Relaxed structures from a DFT study of the Ti-terminated rock-salt TiN(111) / fcc Cu(111) junction

They can include metastable forms and reference structures, such as a clean host or a free molecule. Learned potentials proposed many of the starting structures, and made any amorphous part.

The stack (Cu65N36Ti45), relaxed in r2SCAN under constraints:
146
Lattice="9.0472 0 0 -4.5236 7.8351 0 0 0 34" pbc="T T F"
Ti 0 0 6.5
Ti 3.016 0 6.5
Ti 6.031 0 6.5
Ti -1.508 2.612 6.5
Ti 1.508 2.612 6.5
Ti 4.524 2.612 6.5
Ti -3.016 5.223 6.5
Ti 0 5.223 6.5
Ti 3.016 5.223 6.5
N 1.508 0.871 7.716
N 4.524 0.871 7.716
N 7.539 0.871 7.716
N 0 3.482 7.716
N 3.016 3.482 7.716
N 6.031 3.482 7.716
N -1.508 6.094 7.716
N 1.508 6.094 7.716
N 4.524 6.094 7.716
Ti 0 1.741 8.931
Ti 3.016 1.741 8.931
Ti 6.031 1.741 8.931
Ti -1.508 4.353 8.931
Ti 1.508 4.353 8.931
Ti 4.524 4.353 8.931
Ti -3.016 6.964 8.931
Ti 0 6.964 8.931
Ti 3.016 6.964 8.931
N 0 0 10.147
N 3.016 0 10.147
N 6.031 0 10.147
N -1.508 2.612 10.147
N 1.508 2.612 10.147
N 4.524 2.612 10.147
N -3.016 5.223 10.147
N 0 5.223 10.147
N 3.016 5.223 10.147
Ti 1.509 0.87 11.373
Ti 4.523 0.87 11.376
Ti 7.538 0.87 11.373
Ti 0 3.484 11.372
Ti 3.016 3.482 11.372
Ti 6.031 3.482 11.372
Ti -1.508 6.094 11.375
Ti 1.508 6.095 11.375
Ti 4.523 6.094 11.371
N 0 1.741 12.567
N 3.017 1.736 12.573
N 6.031 1.738 12.574
N -1.505 4.355 12.573
N 1.507 4.353 12.573
N 4.524 4.352 12.572
N -3.014 6.964 12.573
N 0 6.964 12.58
N 3.012 6.965 12.574
Ti 6.026 0 13.822
Ti -1.508 2.613 13.804
Ti 1.51 2.61 13.802
Ti 4.521 2.607 13.812
Ti -3.012 5.223 13.812
Ti 0.002 5.228 13.819
Ti 3.014 5.226 13.812
Ti -1.504 7.83 13.819
Ti 4.522 7.834 13.802
N 1.505 0.859 15.032
N 7.531 0.877 15.035
N 0.01 3.483 15.031
N 3.021 3.476 15.023
N 6.033 3.488 15.022
N 4.518 6.09 15.022
N 4.519 0.868 15.066
N -1.507 6.088 15.059
N 1.513 6.096 15.062
Ti 0.001 1.74 16.126
Ti 2.982 1.753 16.142
Ti 6.032 1.773 16.142
Ti -1.504 4.319 16.142
Ti 1.53 4.334 16.139
Ti 4.524 4.351 16.125
Ti -3.041 6.95 16.138
Ti 3.047 6.984 16.142
Ti -0.001 6.953 16.161
Cu 8.765 0.325 18.309
Cu 1.383 2.282 18.299
Cu -1.11 2.736 18.305
Cu 5.64 3.437 18.334
Cu 3.137 3.923 18.335
Cu 4.786 5.821 18.331
Cu 6.375 0.771 18.401
Cu 4.066 1.614 18.415
Cu 0.44 4.623 18.377
Cu -1.883 5.411 18.401
Cu 2.312 6.193 18.418
Cu -2.322 7.825 18.378
Cu -0.014 7.033 18.609
Cu -0.009 1.78 20.422
Cu 6.595 2.357 20.446
Cu 1.704 3.616 20.439
Cu -3.808 7.212 20.441
Cu 2.447 1.238 20.479
Cu 4.175 3.011 20.479
Cu -0.767 4.186 20.476
Cu 5.885 4.796 20.472
Cu 3.478 5.382 20.477
Cu 2.81 7.761 20.491
Cu 4.888 0.592 20.569
Cu 1.02 5.976 20.561
Cu -1.426 6.626 20.557
Cu 1.03 0.783 22.535
Cu 7.647 1.382 22.538
Cu 0.332 3.188 22.534
Cu 3.461 0.188 22.583
Cu 5.209 1.999 22.572
Cu 2.767 2.599 22.553
Cu -2.107 3.787 22.554
Cu 4.51 4.398 22.564
Cu 2.082 4.992 22.568
Cu -0.369 5.594 22.583
Cu -2.808 6.201 22.569
Cu 3.825 6.804 22.557
Cu 1.389 7.409 22.585
Cu 8.681 0.37 24.628
Cu 6.245 0.973 24.628
Cu 3.809 1.575 24.628
Cu 1.374 2.178 24.628
Cu -1.062 2.781 24.628
Cu 5.549 3.383 24.628
Cu 3.114 3.986 24.628
Cu 0.678 4.589 24.628
Cu -1.758 5.192 24.628
Cu 4.853 5.794 24.628
Cu 2.418 6.397 24.628
Cu -0.018 7 24.628
Cu -2.454 7.602 24.628
Cu 4.853 0.571 26.703
Cu 2.418 1.174 26.703
Cu -0.018 1.776 26.703
Cu 6.593 2.379 26.703
Cu 4.157 2.982 26.703
Cu 1.722 3.584 26.703
Cu -0.714 4.187 26.703
Cu 5.897 4.79 26.703
Cu 3.462 5.392 26.703
Cu 1.026 5.995 26.703
Cu -1.41 6.598 26.703
Cu -3.846 7.201 26.703
Cu 2.766 7.803 26.703

The stack (Cu65N36Ti45), relaxed in r2SCAN under constraints:
146
Lattice="9.0472 0 0 -4.5236 7.8351 0 0 0 34" pbc="T T F"
Ti 0 0 6.5
Ti 3.016 0 6.5
Ti 6.031 0 6.5
Ti -1.508 2.612 6.5
Ti 1.508 2.612 6.5
Ti 4.524 2.612 6.5
Ti -3.016 5.223 6.5
Ti 0 5.223 6.5
Ti 3.016 5.223 6.5
N 1.508 0.871 7.716
N 4.524 0.871 7.716
N 7.539 0.871 7.716
N 0 3.482 7.716
N 3.016 3.482 7.716
N 6.031 3.482 7.716
N -1.508 6.094 7.716
N 1.508 6.094 7.716
N 4.524 6.094 7.716
Ti 0 1.741 8.931
Ti 3.016 1.741 8.931
Ti 6.031 1.741 8.931
Ti -1.508 4.353 8.931
Ti 1.508 4.353 8.931
Ti 4.524 4.353 8.931
Ti -3.016 6.964 8.931
Ti 0 6.964 8.931
Ti 3.016 6.964 8.931
N 0 0 10.147
N 3.016 0 10.147
N 6.031 0 10.147
N -1.508 2.612 10.147
N 1.508 2.612 10.147
N 4.524 2.612 10.147
N -3.016 5.223 10.147
N 0 5.223 10.147
N 3.016 5.223 10.147
Ti 1.508 0.868 11.375
Ti 4.522 0.871 11.376
Ti 7.538 0.872 11.372
Ti -0.001 3.482 11.373
Ti 3.016 3.482 11.372
Ti 6.032 3.482 11.372
Ti -1.507 6.095 11.376
Ti 1.507 6.094 11.373
Ti 4.524 6.094 11.372
N 0.001 1.739 12.569
N 3.016 1.736 12.577
N 6.029 1.74 12.571
N -1.506 4.354 12.571
N 1.507 4.353 12.572
N 4.524 4.352 12.572
N -3.012 6.965 12.577
N -0.002 6.965 12.579
N 3.015 6.964 12.571
Ti 6.027 0.001 13.81
Ti -1.508 2.611 13.802
Ti 1.509 2.608 13.806
Ti 4.52 2.608 13.812
Ti -3.012 5.224 13.808
Ti 0 5.229 13.815
Ti 3.015 5.223 13.817
Ti -4.521 7.832 13.809
Ti -1.507 7.833 13.829
N 7.534 0.871 15.027
N 0.005 3.478 15.026
N 3.018 3.484 15.026
N 6.034 3.485 15.026
N 1.514 6.089 15.034
N 4.517 6.089 15.024
N 1.505 0.854 15.058
N 4.513 0.877 15.067
N -1.497 6.096 15.071
Ti -0.016 1.742 16.134
Ti 2.98 1.776 16.148
Ti 6.044 1.758 16.138
Ti -1.499 4.324 16.138
Ti 1.51 4.342 16.137
Ti 4.527 4.351 16.131
Ti 3.021 6.972 16.135
Ti -3.045 6.923 16.151
Ti 0.048 6.967 16.157
Cu 8.428 0.295 18.334
Cu -1.421 2.612 18.29
Cu 5.268 3.164 18.344
Cu 2.899 3.819 18.326
Cu 0.172 4.449 18.348
Cu 4.458 5.767 18.33
Cu 1.982 6.104 18.341
Cu 5.977 0.61 18.377
Cu 1.161 2.17 18.351
Cu -2.282 5.138 18.387
Cu 3.654 1.362 18.492
Cu -2.746 7.649 18.494
Cu -0.479 6.786 18.551
Cu 7.307 1.239 20.445
Cu -0.008 3.032 20.445
Cu 6.619 3.652 20.448
Cu 4.201 4.266 20.444
Cu 3.446 6.675 20.443
Cu 0.678 0.675 20.507
Cu 4.925 1.835 20.518
Cu 2.473 2.439 20.483
Cu 1.729 4.808 20.451
Cu -0.729 5.419 20.539
Cu -3.159 6.102 20.499
Cu 1.032 7.225 20.514
Cu 3.135 0.042 20.589
Cu 1.39 3.441 22.547
Cu 5.569 4.651 22.546
Cu 3.131 5.253 22.532
Cu 4.535 0.434 22.588
Cu 2.08 1.044 22.582
Cu -0.356 1.642 22.558
Cu 6.274 2.246 22.561
Cu 3.833 2.85 22.555
Cu -1.044 4.035 22.565
Cu 0.7 5.845 22.567
Cu -1.746 6.452 22.587
Cu 4.86 7.065 22.559
Cu 2.439 7.668 22.551
Cu 8.355 0.241 24.626
Cu 5.92 0.843 24.626
Cu 3.484 1.446 24.626
Cu 1.048 2.049 24.626
Cu -1.388 2.651 24.626
Cu 5.224 3.254 24.626
Cu 2.788 3.857 24.626
Cu 0.352 4.459 24.626
Cu -2.084 5.062 24.626
Cu 4.528 5.665 24.626
Cu 2.092 6.268 24.626
Cu -0.344 6.87 24.626
Cu -2.78 7.473 24.626
Cu 3.136 0.04 26.702
Cu 0.7 0.642 26.702
Cu 7.311 1.245 26.702
Cu 4.876 1.848 26.702
Cu 2.44 2.45 26.702
Cu 0.004 3.053 26.702
Cu 6.616 3.656 26.702
Cu 4.18 4.259 26.702
Cu 1.744 4.861 26.702
Cu -0.692 5.464 26.702
Cu -3.128 6.067 26.702
Cu 3.484 6.669 26.702
Cu 1.048 7.272 26.702

The stack (Cu65N36Ti45), relaxed in r2SCAN under constraints:
146
Lattice="9.0472 0 0 -4.5236 7.8351 0 0 0 34" pbc="T T F"
Ti 0 0 6.5
Ti 3.016 0 6.5
Ti 6.031 0 6.5
Ti -1.508 2.612 6.5
Ti 1.508 2.612 6.5
Ti 4.524 2.612 6.5
Ti -3.016 5.223 6.5
Ti 0 5.223 6.5
Ti 3.016 5.223 6.5
N 1.508 0.871 7.716
N 4.524 0.871 7.716
N 7.539 0.871 7.716
N 0 3.482 7.716
N 3.016 3.482 7.716
N 6.031 3.482 7.716
N -1.508 6.094 7.716
N 1.508 6.094 7.716
N 4.524 6.094 7.716
Ti 0 1.741 8.931
Ti 3.016 1.741 8.931
Ti 6.031 1.741 8.931
Ti -1.508 4.353 8.931
Ti 1.508 4.353 8.931
Ti 4.524 4.353 8.931
Ti -3.016 6.964 8.931
Ti 0 6.964 8.931
Ti 3.016 6.964 8.931
N 0 0 10.147
N 3.016 0 10.147
N 6.031 0 10.147
N -1.508 2.612 10.147
N 1.508 2.612 10.147
N 4.524 2.612 10.147
N -3.016 5.223 10.147
N 0 5.223 10.147
N 3.016 5.223 10.147
Ti 1.507 0.871 11.372
Ti 4.524 0.872 11.373
Ti 7.54 0.871 11.372
Ti 0 3.482 11.372
Ti 3.016 3.482 11.375
Ti 6.032 3.483 11.376
Ti -1.509 6.094 11.373
Ti 1.509 6.093 11.373
Ti 4.523 6.094 11.376
N 0 1.74 12.572
N 3.019 1.743 12.573
N 6.03 1.742 12.573
N -1.512 4.354 12.573
N 1.51 4.353 12.573
N 4.524 4.352 12.579
N -3.016 6.961 12.573
N 0 6.964 12.567
N 3.016 6.96 12.573
Ti 3.015 0 13.805
Ti 1.512 2.612 13.812
Ti 4.526 2.617 13.82
Ti 7.537 2.614 13.812
Ti -0.001 5.222 13.804
Ti 3.019 5.218 13.819
Ti 6.025 5.223 13.82
Ti 1.509 7.834 13.804
Ti 4.522 7.831 13.812
N 1.509 0.874 15.023
N 4.534 0.871 15.032
N 7.543 0.866 15.023
N -0.005 3.479 15.023
N -1.515 6.101 15.033
N 1.504 6.082 15.033
N 3.017 3.475 15.063
N 6.036 3.484 15.063
N 4.518 6.094 15.063
Ti 0 1.739 16.124
Ti 3.021 1.703 16.142
Ti 6.055 1.722 16.144
Ti 1.481 4.339 16.144
Ti -1.479 4.374 16.141
Ti -3.014 6.992 16.145
Ti -0.001 6.962 16.134
Ti 2.981 6.976 16.141
Ti 4.523 4.35 16.161
Cu 3.4 0.08 18.309
Cu 1.101 0.776 18.327
Cu 7.662 1.276 18.326
Cu 0.289 3.176 18.327
Cu -0.255 5.514 18.31
Cu 1.386 7.47 18.308
Cu 4.962 1.952 18.393
Cu 2.657 2.744 18.4
Cu 6.855 3.544 18.4
Cu 2.222 5.179 18.392
Cu -2.655 5.939 18.395
Cu 4.064 6.78 18.4
Cu 4.525 4.358 18.604
Cu 2.451 1.179 20.447
Cu 0.007 1.751 20.448
Cu -0.719 4.154 20.446
Cu 2.812 7.756 20.448
Cu 4.864 0.53 20.453
Cu 6.587 2.293 20.493
Cu 1.71 3.618 20.491
Cu 1.043 5.992 20.452
Cu -1.363 6.57 20.453
Cu -3.752 7.179 20.491
Cu 4.15 2.951 20.562
Cu 5.944 4.739 20.561
Cu 3.497 5.399 20.561
Cu 3.48 0.15 22.545
Cu -0.343 5.567 22.546
Cu 1.399 7.383 22.545
Cu 1.051 0.757 22.552
Cu 7.665 1.347 22.552
Cu 5.219 1.945 22.573
Cu 2.767 2.56 22.571
Cu 0.345 3.159 22.552
Cu -2.074 3.745 22.572
Cu 4.528 4.367 22.592
Cu 2.084 4.979 22.572
Cu -2.767 6.176 22.572
Cu 3.843 6.794 22.571
Cu 8.699 0.34 24.625
Cu 6.263 0.943 24.625
Cu 3.828 1.545 24.625
Cu 1.392 2.148 24.625
Cu -1.044 2.751 24.625
Cu 5.568 3.353 24.625
Cu 3.132 3.956 24.625
Cu 0.696 4.559 24.625
Cu -1.74 5.161 24.625
Cu 4.872 5.764 24.625
Cu 2.436 6.367 24.625
Cu 0 6.97 24.625
Cu -2.436 7.572 24.625
Cu 4.872 0.541 26.701
Cu 2.436 1.144 26.701
Cu 0 1.746 26.701
Cu 6.611 2.349 26.701
Cu 4.176 2.952 26.701
Cu 1.74 3.554 26.701
Cu -0.696 4.157 26.701
Cu 5.916 4.76 26.701
Cu 3.48 5.362 26.701
Cu 1.044 5.965 26.701
Cu -1.392 6.568 26.701
Cu -3.828 7.17 26.701
Cu 2.784 7.773 26.701

The stack (Cu64N36Ti45), relaxed in r2SCAN under constraints:
145
Lattice="9.0472 0 0 -4.5236 7.8351 0 0 0 34" pbc="T T F"
Ti 0 0 6.5
Ti 3.016 0 6.5
Ti 6.031 0 6.5
Ti -1.508 2.612 6.5
Ti 1.508 2.612 6.5
Ti 4.524 2.612 6.5
Ti -3.016 5.223 6.5
Ti 0 5.223 6.5
Ti 3.016 5.223 6.5
N 1.508 0.871 7.716
N 4.524 0.871 7.716
N 7.539 0.871 7.716
N 0 3.482 7.716
N 3.016 3.482 7.716
N 6.031 3.482 7.716
N -1.508 6.094 7.716
N 1.508 6.094 7.716
N 4.524 6.094 7.716
Ti 0 1.741 8.931
Ti 3.016 1.741 8.931
Ti 6.031 1.741 8.931
Ti -1.508 4.353 8.931
Ti 1.508 4.353 8.931
Ti 4.524 4.353 8.931
Ti -3.016 6.964 8.931
Ti 0 6.964 8.931
Ti 3.016 6.964 8.931
N 0 0 10.147
N 3.016 0 10.147
N 6.031 0 10.147
N -1.508 2.612 10.147
N 1.508 2.612 10.147
N 4.524 2.612 10.147
N -3.016 5.223 10.147
N 0 5.223 10.147
N 3.016 5.223 10.147
Ti 1.51 0.872 11.372
Ti 4.521 0.871 11.372
Ti 7.539 0.869 11.379
Ti -0.004 3.484 11.37
Ti 3.016 3.48 11.372
Ti 6.035 3.484 11.37
Ti -1.508 6.09 11.37
Ti 1.508 6.094 11.379
Ti 4.523 6.095 11.379
N -0.004 1.732 12.573
N 3.016 1.741 12.563
N 6.035 1.731 12.572
N -1.508 4.352 12.569
N 1.514 4.36 12.572
N 4.518 4.359 12.573
N -3.026 6.965 12.573
N 0.009 6.964 12.573
N 3.016 6.963 12.589
Ti -1.51 2.614 13.804
Ti 1.505 2.613 13.793
Ti 4.527 2.612 13.792
Ti -3.012 5.223 13.804
Ti -0.002 5.22 13.804
Ti 3.018 5.244 13.844
Ti -1.508 7.831 13.791
Ti 1.525 7.821 13.843
Ti 4.504 7.827 13.844
N 1.498 0.876 15.027
N 4.523 0.857 15.027
N 0.001 3.486 15.012
N 3.026 3.486 15.027
N 6.035 3.477 15.012
N -1.513 6.091 15.012
N 7.534 0.855 15.073
N 1.522 6.095 15.072
N 4.515 6.104 15.073
Ti 3.015 1.739 16.1
Ti 6.004 1.748 16.13
Ti -0.007 1.762 16.134
Ti 1.513 4.323 16.131
Ti 4.546 4.345 16.133
Ti -1.508 4.351 16.1
Ti -0.016 6.946 16.132
Ti -2.994 6.982 16.13
Ti 3.015 6.962 16.351
Cu 2.75 0.296 18.269
Cu 0.309 0.648 18.331
Cu 4.401 2.236 18.267
Cu 1.901 2.697 18.269
Cu -0.396 3.4 18.294
Cu 6.162 3.868 18.294
Cu 3.421 4.641 18.33
Cu -1.238 5.79 18.295
Cu 0.794 7.78 18.33
Cu 7.119 1.539 18.353
Cu 1.138 5.395 18.353
Cu 5.316 6.125 18.355
Cu 7.905 0.502 20.418
Cu 5.476 1.203 20.408
Cu 3.014 1.739 20.369
Cu 0.56 2.286 20.37
Cu 7.199 2.957 20.407
Cu 4.715 3.591 20.37
Cu 2.247 4.141 20.408
Cu -0.134 4.752 20.407
Cu -2.546 5.339 20.407
Cu 4.02 5.957 20.42
Cu 1.64 6.594 20.418
Cu -0.758 7.174 20.371
Cu -3.206 7.708 20.409
Cu 6.491 0.141 22.479
Cu 4.059 0.741 22.46
Cu 1.625 1.334 22.46
Cu -0.819 1.941 22.474
Cu 5.788 2.562 22.473
Cu 3.355 3.146 22.46
Cu 0.914 3.734 22.474
Cu -1.511 4.352 22.483
Cu 5.1 4.96 22.474
Cu 2.659 5.554 22.479
Cu 0.231 6.157 22.475
Cu -2.188 6.761 22.474
Cu 4.411 7.364 22.479
Cu 2.66 0.327 24.537
Cu 0.224 0.93 24.537
Cu 6.836 1.532 24.537
Cu 4.4 2.135 24.537
Cu 1.964 2.738 24.537
Cu -0.472 3.34 24.537
Cu 6.14 3.943 24.537
Cu 3.704 4.546 24.537
Cu 1.268 5.149 24.537
Cu -1.167 5.751 24.537
Cu -3.603 6.354 24.537
Cu 3.008 6.957 24.537
Cu 0.572 7.559 24.537
Cu 7.88 0.528 26.612
Cu 5.444 1.131 26.612
Cu 3.008 1.733 26.612
Cu 0.572 2.336 26.612
Cu 7.184 2.939 26.612
Cu 4.748 3.541 26.612
Cu 2.312 4.144 26.612
Cu -0.124 4.747 26.612
Cu -2.559 5.349 26.612
Cu 4.052 5.952 26.612
Cu 1.616 6.555 26.612
Cu -0.82 7.158 26.612
Cu -3.255 7.76 26.612

The stack (Cu64N36Ti45), relaxed in r2SCAN under constraints:
145
Lattice="9.0472 0 0 -4.5236 7.8351 0 0 0 34" pbc="T T F"
Ti 0 0 6.5
Ti 3.016 0 6.5
Ti 6.031 0 6.5
Ti -1.508 2.612 6.5
Ti 1.508 2.612 6.5
Ti 4.524 2.612 6.5
Ti -3.016 5.223 6.5
Ti 0 5.223 6.5
Ti 3.016 5.223 6.5
N 1.508 0.871 7.716
N 4.524 0.871 7.716
N 7.539 0.871 7.716
N 0 3.482 7.716
N 3.016 3.482 7.716
N 6.031 3.482 7.716
N -1.508 6.094 7.716
N 1.508 6.094 7.716
N 4.524 6.094 7.716
Ti 0 1.741 8.931
Ti 3.016 1.741 8.931
Ti 6.031 1.741 8.931
Ti -1.508 4.353 8.931
Ti 1.508 4.353 8.931
Ti 4.524 4.353 8.931
Ti -3.016 6.964 8.931
Ti 0 6.964 8.931
Ti 3.016 6.964 8.931
N 0 0 10.147
N 3.016 0 10.147
N 6.031 0 10.147
N -1.508 2.612 10.147
N 1.508 2.612 10.147
N 4.524 2.612 10.147
N -3.016 5.223 10.147
N 0 5.223 10.147
N 3.016 5.223 10.147
Ti 1.504 0.873 11.37
Ti 4.524 0.868 11.372
Ti 7.544 0.872 11.37
Ti 0 3.478 11.37
Ti 3.016 3.482 11.378
Ti 6.031 3.484 11.378
Ti -1.506 6.095 11.372
Ti 1.506 6.094 11.372
Ti 4.523 6.093 11.378
N 0 1.74 12.569
N 3.023 1.748 12.573
N 6.026 1.747 12.572
N -1.518 4.354 12.573
N 1.516 4.353 12.573
N 4.524 4.352 12.589
N -3.019 6.955 12.572
N 0 6.964 12.564
N 3.018 6.954 12.573
Ti 3.013 0.002 13.794
Ti 6.035 0 13.794
Ti 9.045 0.002 13.803
Ti -1.504 2.611 13.803
Ti 1.507 2.608 13.802
Ti 4.526 2.633 13.844
Ti -0.001 5.219 13.793
Ti 3.033 5.21 13.844
Ti 6.011 5.214 13.844
N 1.51 0.874 15.012
N 4.534 0.874 15.026
N 7.543 0.865 15.011
N -0.005 3.48 15.012
N -1.517 6.099 15.026
N 1.507 6.08 15.027
N 3.031 3.482 15.072
N 6.023 3.493 15.071
N 4.517 6.079 15.072
Ti 0 1.739 16.096
Ti 3.023 1.712 16.133
Ti 6.054 1.733 16.131
Ti 1.491 4.334 16.131
Ti -1.488 4.37 16.132
Ti -3.023 6.985 16.131
Ti -0.001 6.963 16.106
Ti 2.988 6.971 16.132
Ti 4.523 4.351 16.349
Cu 3.394 0.076 18.269
Cu 1.094 0.771 18.288
Cu 7.661 1.271 18.287
Cu 4.932 1.985 18.333
Cu 2.674 2.791 18.349
Cu 0.283 3.172 18.289
Cu 6.793 3.533 18.349
Cu 2.262 5.178 18.337
Cu -0.258 5.512 18.271
Cu -2.678 5.893 18.335
Cu 4.095 6.723 18.35
Cu 1.383 7.466 18.269
Cu 4.856 0.532 20.383
Cu 2.453 1.191 20.377
Cu 0.002 1.746 20.395
Cu 6.575 2.279 20.422
Cu 4.147 2.985 20.422
Cu 1.7 3.623 20.422
Cu -0.743 4.147 20.378
Cu 5.903 4.718 20.424
Cu 3.523 5.372 20.426
Cu 1.044 5.986 20.384
Cu -1.373 6.559 20.383
Cu -3.747 7.172 20.422
Cu 2.818 7.735 20.378
Cu 3.471 0.141 22.468
Cu 1.048 0.752 22.475
Cu 7.657 1.341 22.476
Cu 5.204 1.947 22.482
Cu 2.768 2.562 22.479
Cu 0.339 3.157 22.476
Cu -2.088 3.743 22.481
Cu 4.522 4.361 22.491
Cu 2.089 4.979 22.483
Cu -0.344 5.561 22.469
Cu -2.774 6.159 22.482
Cu 3.84 6.782 22.48
Cu 1.392 7.384 22.468
Cu 8.693 0.336 24.54
Cu 6.257 0.938 24.54
Cu 3.822 1.541 24.54
Cu 1.386 2.144 24.54
Cu -1.05 2.747 24.54
Cu 5.561 3.349 24.54
Cu 3.126 3.952 24.54
Cu 0.69 4.555 24.54
Cu -1.746 5.157 24.54
Cu 4.866 5.76 24.54
Cu 2.43 6.363 24.54
Cu -0.006 6.965 24.54
Cu -2.442 7.568 24.54
Cu 4.866 0.537 26.616
Cu 2.43 1.139 26.616
Cu -0.006 1.742 26.616
Cu 6.605 2.345 26.616
Cu 4.17 2.947 26.616
Cu 1.734 3.55 26.616
Cu -0.702 4.153 26.616
Cu 5.909 4.756 26.616
Cu 3.474 5.358 26.616
Cu 1.038 5.961 26.616
Cu -1.398 6.564 26.616
Cu -3.834 7.166 26.616
Cu 2.778 7.769 26.616

The stack (Cu63N36Ti45), relaxed in r2SCAN under constraints:
144
Lattice="9.0472 0 0 -4.5236 7.8351 0 0 0 34" pbc="T T F"
Ti 0 0 6.5
Ti 3.016 0 6.5
Ti 6.031 0 6.5
Ti -1.508 2.612 6.5
Ti 1.508 2.612 6.5
Ti 4.524 2.612 6.5
Ti -3.016 5.223 6.5
Ti 0 5.223 6.5
Ti 3.016 5.223 6.5
N 1.508 0.871 7.716
N 4.524 0.871 7.716
N 7.539 0.871 7.716
N 0 3.482 7.716
N 3.016 3.482 7.716
N 6.031 3.482 7.716
N -1.508 6.094 7.716
N 1.508 6.094 7.716
N 4.524 6.094 7.716
Ti 0 1.741 8.931
Ti 3.016 1.741 8.931
Ti 6.031 1.741 8.931
Ti -1.508 4.353 8.931
Ti 1.508 4.353 8.931
Ti 4.524 4.353 8.931
Ti -3.016 6.964 8.931
Ti 0 6.964 8.931
Ti 3.016 6.964 8.931
N 0 0 10.147
N 3.016 0 10.147
N 6.031 0 10.147
N -1.508 2.612 10.147
N 1.508 2.612 10.147
N 4.524 2.612 10.147
N -3.016 5.223 10.147
N 0 5.223 10.147
N 3.016 5.223 10.147
Ti 1.506 0.873 11.371
Ti 4.524 0.87 11.369
Ti 7.539 0.87 11.37
Ti 0.004 3.482 11.372
Ti 3.014 3.479 11.371
Ti 6.031 3.481 11.377
Ti -1.507 6.094 11.378
Ti 1.508 6.094 11.369
Ti 4.523 6.094 11.378
N -0.001 1.739 12.569
N 3.017 1.74 12.569
N 6.029 1.75 12.566
N -1.518 4.356 12.582
N 1.507 4.353 12.569
N 4.533 4.359 12.581
N -3.014 6.952 12.581
N -0.007 6.957 12.566
N 3.025 6.961 12.566
Ti -1.505 2.62 13.808
Ti 1.508 2.611 13.796
Ti 4.521 2.627 13.816
Ti -0.012 5.212 13.816
Ti 3.022 5.216 13.806
Ti -4.508 7.828 13.816
Ti -1.517 7.832 13.808
Ti 1.508 7.834 13.772
Ti -3.016 5.223 13.874
N 1.51 0.857 15.021
N 4.521 0.876 15.008
N 7.546 0.867 15.009
N -0.011 3.485 15.022
N 3.025 3.488 15.021
N 1.503 6.087 15.008
N 6.016 3.489 15.072
N -1.507 6.074 15.072
N 4.539 6.102 15.072
Ti 0.001 1.749 16.1
Ti 3.006 1.735 16.1
Ti 6.031 1.715 16.101
Ti 1.517 4.346 16.099
Ti 0.021 6.975 16.1
Ti 2.995 6.974 16.099
Ti -1.518 4.311 16.25
Ti 4.495 4.378 16.248
Ti -2.977 6.974 16.249
Cu 1.512 7.834 18.226
Cu 3.62 0.497 18.256
Cu 1.263 1.19 18.265
Cu 7.669 1.848 18.255
Cu 5.251 2.661 18.288
Cu 2.865 3.108 18.266
Cu 0.404 3.535 18.266
Cu -3.013 5.222 18.288
Cu 2.288 5.493 18.256
Cu -0.402 5.826 18.289
Cu 4.203 7.184 18.287
Cu 2.195 0.163 20.316
Cu -0.239 0.832 20.314
Cu 6.342 1.418 20.329
Cu 3.919 1.987 20.315
Cu 1.507 2.607 20.34
Cu -0.955 3.237 20.317
Cu 3.28 4.427 20.319
Cu 0.84 5.008 20.315
Cu 2.58 6.853 20.329
Cu 0.122 7.392 20.329
Cu 5.685 3.833 20.375
Cu -1.641 5.618 20.375
Cu 4.998 6.216 20.374
Cu 7.418 0.407 22.404
Cu 4.981 0.997 22.404
Cu 2.544 1.6 22.405
Cu 0.109 2.216 22.405
Cu 6.727 2.806 22.415
Cu 4.285 3.405 22.408
Cu 1.859 4.015 22.406
Cu -0.574 4.621 22.407
Cu 6.028 5.223 22.436
Cu 3.586 5.824 22.415
Cu 1.164 6.425 22.404
Cu -1.276 7.036 22.415
Cu -3.721 7.641 22.407
Cu 3.588 0.595 24.474
Cu 1.152 1.197 24.474
Cu 7.763 1.8 24.474
Cu 5.327 2.403 24.474
Cu 2.892 3.005 24.474
Cu 0.456 3.608 24.474
Cu -1.98 4.211 24.474
Cu 4.631 4.814 24.474
Cu 2.196 5.416 24.474
Cu -0.24 6.019 24.474
Cu -2.676 6.622 24.474
Cu 3.936 7.224 24.474
Cu 1.5 7.827 24.474
Cu 2.196 0.193 26.55
Cu -0.24 0.796 26.55
Cu 6.371 1.398 26.55
Cu 3.936 2.001 26.55
Cu 1.5 2.604 26.55
Cu -0.936 3.206 26.55
Cu 5.675 3.809 26.55
Cu 3.24 4.412 26.55
Cu 0.804 5.014 26.55
Cu -1.632 5.617 26.55
Cu 4.979 6.22 26.55
Cu 2.544 6.823 26.55
Cu 0.108 7.425 26.55
